Relaxed structures from a DFT study of an O vacancy holding one H in amorphous In-Ga-Zn oxide (In:Ga:Zn = 3:1:2)

They can include metastable forms and reference structures, such as a clean host or a free molecule. Learned potentials proposed many of the starting structures, and made any amorphous part.

A periodic cell (Ga12HIn36O95Zn24, charge +1), relaxed in HSE06:
168
Lattice="12.9333 0 0 0 12.9333 0 0 0 12.9333" pbc="T T T"
O 4.823 8.483 0.073
O 4.065 11.564 0.15
O 7.126 6.721 0.207
In 6.02 12.564 0.151
O 8.042 4.114 0.299
Ga 1.007 4.793 0.329
Zn 3.496 2.61 0.392
O 7.046 10.721 0.421
In 6.133 4.843 0.756
O 7.643 0.778 0.872
O 10.715 12.68 0.945
O 10.354 2.946 0.954
O 4.297 5.663 1.009
O 12.215 5.168 1.11
In 8.911 11.608 1.137
O 1.711 6.566 1.241
Zn 11.152 6.78 1.175
O 0.227 0.646 1.267
Zn 8.494 7.76 1.278
Ga 12.783 11.747 1.313
O 2.11 3.745 1.434
O 12.096 8.5 1.447
In 1.243 8.704 1.436
Zn 5.897 9.328 1.426
O 9.634 9.657 1.644
O 3.234 1.149 1.73
O 1.575 10.936 1.938
In 3.499 11.837 2.127
In 11.05 1.384 2.232
In 8.937 4.313 2.239
O 9.578 6.407 2.29
O 5.565 12.751 2.414
In 1.47 1.918 2.501
In 2.988 5.57 2.573
O 7.153 8.392 2.64
Ga 11.118 9.483 2.705
Ga 7.358 1.08 2.827
O 6.915 4.927 2.847
O 8.834 2.267 2.94
O 4.74 10.103 2.887
O 12.162 10.944 2.939
O 8.107 12.115 2.994
O 12.594 2.613 3.113
Zn 4.371 1.364 3.312
O 5.983 2.321 3.333
In 12.501 4.653 3.262
O 1.658 8.654 3.483
O 10.459 4.408 3.785
O 4.277 6.715 3.77
In 6.453 6.752 3.821
In 6.248 11.307 3.829
H 3.159 12.566 3.832
O 12.209 6.627 3.91
O 10.75 0.425 4.042
O 1.56 5.047 3.968
Zn 8.444 8.941 4.029
In 1.04 10.781 4.216
O 2.675 2.117 4.308
In 3.701 8.715 4.253
O 10.419 8.883 4.288
In 10.215 6.465 4.398
Zn 9.755 2.724 4.612
In 9.117 12.335 4.821
In 6.504 3.566 4.865
O 8.31 7.116 4.905
O 0.641 12.722 4.941
O 7.641 0.802 4.989
In 0.682 7.545 5.09
O 7.739 10.391 5.096
O 2.944 10.398 5.153
O 5.537 8.309 5.4
Zn 2.329 0.551 5.45
In 2.213 3.797 5.474
O 5.407 12.142 5.526
O 6.218 5.523 5.631
O 8.375 3.798 5.711
O 0.134 9.598 5.79
Zn 11.136 9.908 5.765
In 11.876 0.518 5.894
O 2.547 7.456 5.995
O 10.645 2.132 6.163
In 4.463 6.567 6.238
Ga 4.025 11.257 6.333
O 10.474 11.73 6.29
O 5.647 2.565 6.548
O 0.412 3.729 6.454
O 3.7 4.657 6.498
O 10.334 5.96 6.547
In 6.482 0.67 6.708
In 8.121 5.787 6.655
In 6.804 9.273 6.75
O 12.827 6.904 7.007
O 2.873 12.484 6.996
O 2.911 2.201 7.255
In 9.188 2.775 7.442
In 12.026 4.921 7.443
O 10.887 9.381 7.641
O 4.884 10.205 7.612
Zn 1.018 2.4 7.733
Ga 4.444 3.397 7.698
Zn 10.931 7.493 7.699
O 7.665 7.59 7.725
Zn 1.693 7.081 7.825
Zn 0.206 9.754 7.782
O 12.726 0.918 7.862
O 8.13 1.095 7.971
O 7.703 10.665 8.047
O 4.414 7.394 8.18
In 9.773 11.039 8.217
Ga 3.574 0.711 8.287
O 5.306 0.046 8.373
O 8.448 4.527 8.381
O 10.908 3.416 8.649
O 5.295 4.701 8.745
O 1.665 8.78 8.849
O 2.361 5.636 8.955
In 3.664 9.176 9.005
Zn 0.514 12.625 9.22
Ga 4.136 5.975 9.318
O 10.003 6.909 9.348
O 12.823 10.867 9.295
In 6.048 11.221 9.253
Zn 11.958 2.069 9.519
O 4.172 2.429 9.502
O 12.402 5.668 9.479
Ga 8.25 7.455 9.463
O 2.321 0.405 9.608
O 0.862 3.19 9.555
Zn 6.983 4.378 9.649
Zn 9.986 4.841 9.624
O 9.958 12.408 9.632
In 8.249 0.785 10.021
Ga 1.045 4.979 10.069
Zn 2.374 2.326 10.293
O 7.085 2.587 10.447
O 5.104 9.693 10.39
O 7.459 6.104 10.501
O 7.735 8.77 10.635
O 2.618 10.796 10.74
O 12.47 0.724 10.829
Zn 11.392 6.828 10.769
O 7.122 12.106 10.799
O 4.433 6.703 10.947
In 0.797 9.767 10.873
Ga 5.369 2.332 10.977
O 12.198 8.448 11.239
O 9.597 1.404 11.46
O 10.4 5.023 11.539
In 6.154 7.729 11.537
Zn 7.898 10.456 11.48
In 3.113 12.67 11.494
O 4.982 0.659 11.617
In 10.836 12.596 11.593
O 1.746 5.439 11.709
O 2.318 1.596 12.077
Zn 8.65 5.847 12.15
Zn 3.804 9.861 12.075
O 9.662 10.905 12.093
O 0.008 3.405 12.31
Zn 0.398 1.506 12.402
O 5.041 3.365 12.493
O 2.073 8.741 12.465
In 3.187 6.874 12.587
In 10.942 9.349 12.604
O 12.503 10.956 12.576
O 9.925 7.477 12.69
Ga 11.29 3.98 12.755
Zn 8.627 2.247 12.875

A periodic cell (Ga12HIn36O95Zn24, charge +1), relaxed in r2SCAN:
168
Lattice="12.9333 0 0 0 12.9333 0 0 0 12.9333" pbc="T T T"
O 4.774 8.476 0.049
O 4.038 11.564 0.059
O 7.09 6.749 0.193
In 5.952 12.621 0.175
O 8.053 4.155 0.285
Ga 0.989 4.789 0.317
Zn 3.432 2.684 0.369
O 6.981 10.76 0.46
In 6.129 4.859 0.749
O 7.558 0.868 0.91
O 10.35 2.981 0.957
O 4.282 5.651 1.027
O 10.61 12.722 0.995
O 12.189 5.206 1.092
O 0.201 0.603 1.205
O 1.7 6.554 1.216
Zn 11.128 6.822 1.228
In 8.848 11.612 1.208
Ga 12.878 11.695 1.216
Zn 8.423 7.788 1.297
In 1.226 8.65 1.309
O 12.037 8.586 1.395
Zn 5.828 9.333 1.393
O 2.052 3.741 1.467
O 1.593 10.765 1.52
O 3.257 1.171 1.644
O 9.495 9.738 2
In 3.378 11.835 2.04
In 8.956 4.354 2.235
In 11.02 1.387 2.282
O 9.535 6.453 2.309
O 5.352 12.703 2.43
In 1.468 1.701 2.563
In 2.963 5.531 2.582
O 7.079 8.437 2.617
Ga 11.164 9.558 2.747
O 4.642 10.092 2.832
Ga 7.44 1.16 2.867
O 6.922 4.938 2.863
O 12.281 10.996 2.915
O 8.927 2.288 2.956
O 8.002 12.234 3.031
O 12.618 2.557 3.136
Zn 4.408 1.47 3.173
In 12.518 4.621 3.235
O 6.048 2.337 3.317
O 1.66 8.657 3.408
O 2.024 12.541 3.594
O 10.48 4.447 3.787
O 4.276 6.676 3.784
O 12.209 6.661 3.763
In 6.472 6.795 3.826
In 6.173 11.283 3.78
Zn 8.534 9.041 3.874
O 1.529 5.123 4.038
O 10.764 0.391 4.131
In 1.155 10.688 4.111
In 3.715 8.684 4.217
O 2.786 2.145 4.284
O 10.535 8.893 4.348
In 10.236 6.532 4.398
Zn 9.733 2.812 4.65
In 6.475 3.611 4.882
O 8.323 7.232 4.892
In 9.076 12.315 4.877
In 0.705 7.474 5.007
O 7.759 10.429 5.03
O 7.733 0.928 5.077
O 3.003 10.361 5.162
Zn 2.281 0.543 5.34
O 5.552 8.34 5.375
H 0.527 0.386 5.461
In 2.219 3.777 5.485
O 5.391 12.192 5.482
O 6.226 5.576 5.64
O 8.357 3.858 5.712
O 0.187 9.7 5.749
Zn 11.178 9.984 5.787
In 11.77 0.651 6.04
O 2.544 7.485 5.979
O 10.666 2.351 6.212
In 4.46 6.593 6.242
Ga 4.039 11.278 6.324
O 0.4 3.685 6.443
O 10.478 11.78 6.376
O 3.711 4.671 6.493
O 10.327 5.977 6.53
O 5.64 2.586 6.561
In 8.123 5.854 6.643
In 6.478 0.686 6.717
In 6.85 9.303 6.7
O 12.825 6.875 6.916
O 2.81 12.5 6.899
O 2.876 2.233 7.253
In 11.979 4.864 7.414
In 9.115 2.821 7.476
O 10.936 9.382 7.639
O 4.897 10.24 7.609
Zn 0.977 2.364 7.747
Ga 4.437 3.42 7.716
Zn 10.985 7.497 7.659
O 7.684 7.647 7.727
Zn 0.249 9.82 7.719
Zn 1.659 7.07 7.785
O 12.595 0.984 8.014
O 8.135 1.09 8.004
O 7.716 10.723 8.006
Ga 3.514 0.709 8.218
O 4.425 7.443 8.181
O 5.247 0.05 8.347
In 9.809 11.018 8.287
O 8.404 4.59 8.381
O 10.845 3.456 8.729
O 5.33 4.748 8.702
O 1.629 8.778 8.796
O 2.382 5.656 8.922
In 3.643 9.224 8.995
In 6.057 11.229 9.246
Ga 4.155 6.003 9.295
O 10.036 6.936 9.319
O 12.798 10.881 9.257
Zn 0.424 12.663 9.304
O 12.461 5.697 9.401
O 4.162 2.486 9.493
O 0.842 3.2 9.55
Ga 8.292 7.512 9.455
O 2.277 0.427 9.563
Zn 11.906 2.14 9.626
Zn 9.904 4.893 9.641
Zn 6.966 4.431 9.681
O 9.929 12.362 9.741
Ga 1.076 4.982 10.038
In 8.249 0.802 10.06
Zn 2.371 2.359 10.269
O 5.148 9.647 10.39
O 7.088 2.634 10.456
O 7.497 6.156 10.494
O 7.8 8.822 10.64
O 2.661 10.774 10.606
Zn 11.47 6.783 10.693
In 0.815 9.717 10.766
O 7.09 12.126 10.821
O 12.445 0.752 10.873
Ga 5.358 2.377 10.97
O 4.499 6.621 10.954
O 12.198 8.413 11.202
In 3.109 12.683 11.424
O 9.6 1.443 11.491
O 10.411 5.121 11.537
In 6.155 7.782 11.493
Zn 7.856 10.492 11.522
O 4.973 0.693 11.574
O 1.771 5.403 11.692
In 10.826 12.6 11.689
O 2.307 1.622 12.043
Zn 3.77 9.849 12.033
Zn 8.65 5.919 12.162
O 9.6 10.886 12.211
O 12.911 3.431 12.276
O 2.06 8.666 12.296
Zn 0.398 1.545 12.413
O 5.015 3.393 12.492
In 10.937 9.344 12.524
O 12.403 11.017 12.467
In 3.21 6.834 12.553
Ga 11.265 4.019 12.744
O 9.841 7.567 12.785
Zn 8.609 2.28 12.888

A periodic cell (Ga12HIn36O95Zn24, charge +1), relaxed in HSE06:
168
Lattice="12.9333 0 0 0 12.9333 0 0 0 12.9333" pbc="T T T"
O 4.795 8.488 0.038
O 4.049 11.575 0.086
O 7.086 6.736 0.171
In 5.936 12.642 0.23
O 8.051 4.163 0.293
Ga 0.994 4.78 0.315
Zn 3.432 2.669 0.365
O 6.987 10.8 0.469
In 6.129 4.858 0.748
O 7.494 0.932 0.933
O 10.344 2.998 0.965
O 4.287 5.66 1.015
O 10.527 12.791 0.972
O 12.204 5.215 1.096
O 0.198 0.59 1.214
O 1.715 6.561 1.218
Zn 11.131 6.83 1.208
In 8.85 11.604 1.221
Ga 0.003 11.681 1.225
Zn 8.422 7.75 1.285
In 1.232 8.641 1.318
O 2.064 3.741 1.449
O 12.049 8.588 1.402
Zn 5.835 9.343 1.399
O 1.628 10.745 1.512
O 3.246 1.177 1.668
O 9.508 9.764 2.03
In 3.384 11.835 2.054
In 8.953 4.359 2.234
In 11.008 1.392 2.281
O 9.556 6.445 2.303
O 5.329 12.712 2.456
In 1.46 1.715 2.555
In 2.97 5.537 2.567
O 7.089 8.409 2.6
Ga 11.18 9.565 2.749
O 6.928 4.951 2.843
Ga 7.431 1.192 2.869
O 4.668 10.098 2.853
O 12.316 10.985 2.91
O 8.92 2.309 2.971
O 7.987 12.259 3.022
O 12.611 2.566 3.105
Zn 4.391 1.478 3.201
In 12.524 4.626 3.231
O 6.033 2.348 3.361
O 1.667 8.663 3.416
O 2.034 12.513 3.599
O 10.489 4.462 3.78
O 12.235 6.64 3.82
O 4.279 6.681 3.77
In 6.481 6.786 3.821
In 6.176 11.312 3.794
Zn 8.542 9.04 3.854
O 1.551 5.057 3.992
O 10.766 0.38 4.113
In 1.171 10.678 4.121
In 3.731 8.681 4.212
O 2.746 2.131 4.298
O 10.557 8.889 4.345
In 10.249 6.534 4.39
Zn 9.742 2.845 4.655
In 6.48 3.603 4.916
O 8.337 7.216 4.878
In 9.071 12.337 4.853
In 0.691 7.526 5.035
O 7.755 10.426 5.006
O 7.716 0.912 5.087
O 3.011 10.334 5.176
Zn 2.264 0.528 5.341
O 5.556 8.316 5.371
H 0.492 0.329 5.453
In 2.212 3.777 5.482
O 5.391 12.19 5.494
O 6.235 5.57 5.63
O 8.358 3.861 5.725
O 0.19 9.709 5.752
Zn 11.174 9.988 5.793
In 11.755 0.632 6.036
O 2.537 7.447 5.963
O 10.636 2.302 6.21
In 4.455 6.567 6.212
Ga 4.043 11.272 6.326
O 10.453 11.788 6.358
O 0.409 3.727 6.464
O 3.717 4.647 6.477
O 10.337 5.991 6.528
O 5.64 2.578 6.574
In 8.136 5.858 6.634
In 6.477 0.688 6.726
In 6.858 9.29 6.672
O 12.821 6.919 6.942
O 2.809 12.487 6.893
O 2.874 2.221 7.267
In 11.995 4.911 7.423
In 9.124 2.827 7.481
O 10.915 9.411 7.641
O 4.904 10.218 7.59
Zn 0.971 2.382 7.749
Ga 4.427 3.399 7.721
Zn 10.959 7.525 7.663
O 7.696 7.647 7.712
Zn 0.276 9.824 7.725
Zn 1.675 7.069 7.786
O 12.601 0.984 8.002
O 8.126 1.115 8.01
O 7.709 10.703 7.978
O 4.419 7.404 8.147
Ga 3.506 0.691 8.217
O 5.235 0.022 8.324
In 9.778 11.036 8.265
O 8.415 4.596 8.372
O 10.859 3.475 8.702
O 5.305 4.721 8.719
O 1.676 8.783 8.798
O 2.376 5.65 8.927
In 3.682 9.181 8.97
In 6.058 11.212 9.217
Ga 4.149 5.991 9.289
O 10.027 6.953 9.326
O 12.844 10.87 9.263
Zn 0.417 12.669 9.318
O 12.459 5.698 9.415
O 4.167 2.461 9.502
Ga 8.277 7.514 9.451
O 2.288 0.408 9.57
Zn 11.91 2.142 9.605
O 0.85 3.199 9.563
Zn 9.924 4.905 9.631
Zn 6.967 4.421 9.658
O 9.919 12.344 9.739
Ga 1.074 4.98 10.044
In 8.236 0.795 10.052
Zn 2.375 2.334 10.267
O 7.078 2.628 10.446
O 5.128 9.661 10.362
O 7.49 6.154 10.479
O 7.763 8.823 10.631
Zn 11.467 6.81 10.691
O 2.643 10.791 10.668
In 0.843 9.704 10.759
O 7.096 12.109 10.76
O 12.414 0.752 10.877
O 4.472 6.669 10.928
Ga 5.361 2.367 10.978
O 12.209 8.438 11.203
In 3.131 12.681 11.434
O 9.567 1.432 11.483
O 10.416 5.124 11.542
In 6.15 7.773 11.493
Zn 7.858 10.504 11.52
O 4.987 0.687 11.602
O 1.762 5.407 11.696
In 10.796 12.61 11.698
O 2.304 1.596 12.045
Zn 3.771 9.857 12.042
Zn 8.642 5.901 12.146
O 9.602 10.879 12.225
O 12.903 3.425 12.295
O 2.062 8.651 12.312
Zn 0.392 1.533 12.409
O 5.014 3.394 12.491
In 3.21 6.834 12.549
In 10.956 9.36 12.528
O 12.38 11.033 12.507
Ga 11.267 4.029 12.758
O 9.852 7.59 12.78
Zn 8.604 2.279 12.895

A periodic cell (Ga12HIn36O95Zn24, charge +1), relaxed in r2SCAN:
168
Lattice="12.9333 0 0 0 12.9333 0 0 0 12.9333" pbc="T T T"
O 4.817 8.436 0.046
O 8.037 4.107 0.245
O 7.14 6.719 0.201
O 7.074 10.63 0.346
Zn 3.355 2.46 0.579
Ga 1.152 4.884 0.637
O 7.626 0.747 0.668
In 6.135 4.782 0.655
O 10.658 12.673 0.863
O 10.312 2.992 0.957
O 4.316 5.549 1.041
O 12.247 5.055 1.104
In 8.896 11.567 1.087
Zn 11.169 6.703 1.199
Ga 12.797 11.7 1.247
O 0.151 0.602 1.26
Zn 8.512 7.753 1.256
O 12.102 8.44 1.402
In 1.266 8.591 1.433
Zn 5.937 9.264 1.359
O 1.939 3.475 1.539
O 1.792 6.465 1.482
O 9.632 9.621 1.606
O 1.616 10.937 1.881
O 3.103 0.895 2.027
In 3.569 11.732 1.972
In 10.906 1.362 2.183
In 8.894 4.275 2.22
O 5.543 12.651 2.207
O 9.555 6.373 2.265
Ga 7.267 1.029 2.544
O 7.179 8.408 2.624
Ga 11.119 9.423 2.668
In 1.267 1.528 2.841
O 8.755 2.174 2.827
O 4.74 10.047 2.775
O 12.157 10.899 2.843
In 3.731 4.875 2.89
O 6.857 4.881 2.861
O 8.038 12.184 2.951
H 1.563 5.849 3.11
O 12.44 2.498 3.249
In 12.331 4.534 3.348
O 5.995 2.137 3.377
Zn 4.254 1.515 3.487
O 1.598 8.683 3.489
In 6.209 11.284 3.731
O 10.303 4.334 3.833
O 12.092 6.623 3.844
O 4.303 6.774 3.754
In 6.439 6.789 3.825
O 10.668 0.288 3.946
O 1.369 5.319 3.939
Zn 8.447 8.952 4.018
In 1.032 10.783 4.104
In 3.662 8.734 4.223
O 10.401 8.905 4.271
In 10.131 6.419 4.409
O 2.595 1.947 4.52
O 0.722 12.86 4.486
Zn 9.456 2.526 4.627
In 6.415 3.61 4.804
O 3.063 10.674 4.832
In 9.049 12.242 4.837
O 8.269 7.151 4.93
In 0.643 7.5 5.049
O 7.717 10.427 5.052
O 7.932 0.952 5.239
In 2.384 3.877 5.325
O 5.523 8.385 5.393
O 5.404 12.334 5.363
In 11.867 0.567 5.643
O 6.165 5.561 5.648
O 8.287 3.787 5.727
O 0.158 9.66 5.73
Zn 11.153 9.932 5.716
Zn 1.93 0.62 5.904
O 2.546 7.59 5.982
O 10.709 2.222 6.061
Ga 4.079 11.371 6.208
O 0.523 3.836 6.314
In 4.449 6.641 6.273
O 10.532 11.743 6.273
O 5.554 2.632 6.503
O 10.319 5.918 6.556
In 6.51 0.79 6.706
O 3.553 4.791 6.699
In 8.074 5.739 6.68
In 6.813 9.277 6.757
O 12.832 6.897 6.975
O 2.876 12.385 7.084
O 0.293 0.772 7.267
O 2.938 2.203 7.331
In 9.286 2.76 7.432
In 12.075 4.904 7.43
O 4.895 10.284 7.511
O 10.916 9.352 7.585
Zn 0.995 2.545 7.699
Ga 4.41 3.446 7.744
Zn 10.926 7.47 7.658
O 7.654 7.568 7.716
Zn 0.181 9.828 7.704
Zn 1.676 7.095 7.832
O 7.744 10.677 8.028
O 8.093 1.219 8.066
O 4.421 7.472 8.235
In 9.853 11.03 8.21
O 5.338 0.096 8.345
Ga 3.588 0.714 8.304
O 8.466 4.473 8.409
O 11.016 3.399 8.681
O 5.346 4.754 8.727
O 1.595 8.842 8.757
In 3.609 9.304 8.92
Zn 0.445 12.761 9.048
O 2.358 5.8 9.113
O 12.749 10.976 9.189
In 6.071 11.256 9.22
O 10.026 6.89 9.318
Ga 4.173 6.018 9.35
Ga 8.271 7.42 9.438
O 0.955 3.245 9.515
O 12.445 5.669 9.505
O 2.287 0.432 9.589
O 4.177 2.51 9.581
Zn 9.993 4.833 9.596
O 9.943 12.415 9.621
Zn 6.987 4.324 9.678
In 8.283 0.823 10.058
Zn 12.005 2.504 10.118
Ga 1.078 5.014 10.174
O 5.125 9.689 10.329
Zn 2.385 2.323 10.354
O 7.476 6.077 10.487
O 7.085 2.604 10.633
O 7.77 8.734 10.609
O 2.614 10.688 10.607
O 12.549 0.693 10.73
In 0.738 9.78 10.738
Zn 11.387 6.793 10.773
O 7.163 12.095 10.812
Ga 5.329 2.297 11.063
O 4.51 6.513 11.061
O 12.17 8.457 11.137
O 4.947 0.543 11.43
O 9.738 1.505 11.388
Zn 7.963 10.416 11.398
In 3.053 12.59 11.402
O 10.382 5.03 11.512
In 6.167 7.707 11.499
In 10.902 12.583 11.529
O 12.657 3.191 11.912
O 1.733 5.321 11.879
Zn 3.773 9.749 11.986
O 9.698 10.882 12.034
O 2.317 1.507 12.132
Zn 8.664 5.86 12.13
Zn 0.401 1.455 12.451
O 2.069 8.635 12.453
O 12.522 10.955 12.495
In 10.954 9.315 12.57
Zn 8.61 2.282 12.732
O 4.986 3.121 12.7
Ga 11.278 3.972 12.729
In 3.234 6.803 12.701
O 9.97 7.429 12.68
O 4.053 11.467 12.915
In 6.033 12.451 12.866

A periodic cell (Ga12HIn36O95Zn24, charge +1), relaxed in HSE06:
168
Lattice="12.9333 0 0 0 12.9333 0 0 0 12.9333" pbc="T T T"
O 4.876 8.434 0.049
O 4.089 11.477 0.004
O 7.156 6.677 0.195
O 8.04 4.085 0.254
O 7.111 10.644 0.332
O 7.569 0.794 0.65
Zn 3.343 2.424 0.556
In 6.149 4.737 0.642
Ga 1.137 4.81 0.62
O 10.491 12.815 0.754
O 10.307 3 0.976
O 4.354 5.533 1.011
O 12.237 5.053 1.095
In 8.902 11.557 1.083
Zn 11.149 6.696 1.174
Zn 8.523 7.727 1.245
O 0.124 0.548 1.263
Ga 0.08 11.632 1.262
O 12.121 8.397 1.432
Zn 5.955 9.294 1.375
O 1.843 3.348 1.453
O 1.826 6.318 1.548
In 1.266 8.387 1.502
O 9.695 9.65 1.59
O 1.74 11.012 1.986
In 3.654 11.802 1.99
O 3.126 0.935 2.071
In 10.893 1.337 2.175
In 8.883 4.261 2.227
O 5.606 12.653 2.189
O 9.563 6.353 2.261
Ga 7.229 1.028 2.523
O 7.216 8.401 2.61
Ga 11.161 9.437 2.668
In 1.243 1.538 2.807
O 8.732 2.168 2.823
O 4.786 10.085 2.81
O 12.24 10.876 2.812
In 3.804 4.925 2.893
O 6.859 4.886 2.857
O 8.054 12.185 2.939
H 1.567 5.697 3.123
O 12.406 2.479 3.222
In 12.29 4.512 3.314
O 5.989 2.148 3.407
Zn 4.177 1.776 3.485
O 1.622 8.67 3.503
O 4.352 6.824 3.705
O 10.287 4.341 3.835
In 6.473 6.793 3.815
In 6.241 11.318 3.751
O 10.685 0.245 3.92
O 1.314 5.187 3.94
O 12.114 6.603 3.882
Zn 8.47 8.954 4.015
In 1.079 10.799 4.119
In 3.695 8.748 4.222
O 10.425 8.925 4.258
In 10.15 6.414 4.401
O 2.506 2.035 4.519
O 0.724 12.863 4.502
Zn 9.418 2.506 4.627
In 6.42 3.62 4.817
In 9.054 12.255 4.818
O 8.296 7.142 4.912
O 3.072 10.63 4.891
O 7.74 10.424 5.048
In 0.632 7.528 5.07
O 7.922 0.934 5.234
In 2.296 3.913 5.37
O 5.531 8.379 5.411
O 5.45 12.288 5.406
In 11.863 0.559 5.625
O 6.179 5.575 5.636
O 8.284 3.795 5.732
O 0.164 9.672 5.716
Zn 11.158 9.953 5.715
Zn 1.92 0.657 5.907
O 10.673 2.173 6.047
O 2.543 7.533 5.954
Ga 4.095 11.371 6.231
In 4.465 6.645 6.266
O 10.519 11.759 6.26
O 0.487 3.876 6.402
O 5.542 2.628 6.492
O 3.578 4.788 6.642
O 10.322 5.948 6.558
In 6.512 0.8 6.701
In 8.088 5.755 6.664
In 6.813 9.297 6.753
O 12.825 6.952 7
O 2.905 12.43 7.056
O 0.271 0.78 7.263
O 2.907 2.22 7.335
In 9.3 2.781 7.428
In 12.065 4.972 7.471
O 4.896 10.275 7.525
O 10.892 9.391 7.58
Zn 0.956 2.546 7.733
Ga 4.387 3.442 7.717
Zn 10.892 7.514 7.658
O 7.655 7.578 7.701
Zn 0.203 9.83 7.692
Zn 1.694 7.116 7.831
O 8.09 1.259 8.046
O 7.734 10.679 8.027
O 4.391 7.459 8.222
In 9.827 11.066 8.184
O 5.342 0.097 8.33
Ga 3.594 0.735 8.309
O 8.463 4.494 8.388
O 11.008 3.43 8.673
O 5.297 4.732 8.732
O 1.628 8.871 8.746
In 3.628 9.295 8.936
Zn 0.425 12.776 9.049
O 2.345 5.783 9.101
O 12.752 10.981 9.166
In 6.071 11.273 9.216
Ga 4.152 6.015 9.344
O 10.01 6.915 9.324
Ga 8.248 7.427 9.429
O 12.443 5.681 9.528
O 2.296 0.381 9.583
O 4.149 2.471 9.562
O 0.94 3.235 9.555
Zn 6.97 4.325 9.637
Zn 9.976 4.852 9.597
O 9.903 12.428 9.607
In 8.25 0.855 10.029
Zn 11.961 2.512 10.143
Ga 1.075 5.009 10.179
O 5.079 9.775 10.326
Zn 2.361 2.269 10.355
O 7.473 6.074 10.473
O 7.038 2.604 10.576
O 7.709 8.739 10.585
O 12.507 0.683 10.735
In 0.685 9.833 10.729
O 2.558 10.649 10.723
Zn 11.374 6.824 10.771
O 7.185 12.102 10.794
Ga 5.306 2.277 11.04
O 4.497 6.557 11.035
O 12.204 8.461 11.176
O 9.718 1.582 11.309
O 4.95 0.519 11.409
Zn 7.998 10.416 11.381
In 3.074 12.552 11.398
O 10.38 5.035 11.516
In 6.183 7.675 11.527
In 10.824 12.645 11.519
O 12.633 3.173 11.937
O 1.725 5.314 11.886
O 9.743 10.867 12.006
O 2.304 1.435 12.125
Zn 8.66 5.834 12.121
Zn 3.758 9.731 12.06
Zn 0.389 1.431 12.459
O 2.124 8.547 12.594
In 10.993 9.332 12.602
O 12.582 10.911 12.555
O 4.961 3.114 12.666
Ga 11.258 3.97 12.736
In 3.258 6.755 12.701
O 9.975 7.457 12.669
Zn 8.649 2.249 12.763
In 6.06 12.447 12.834
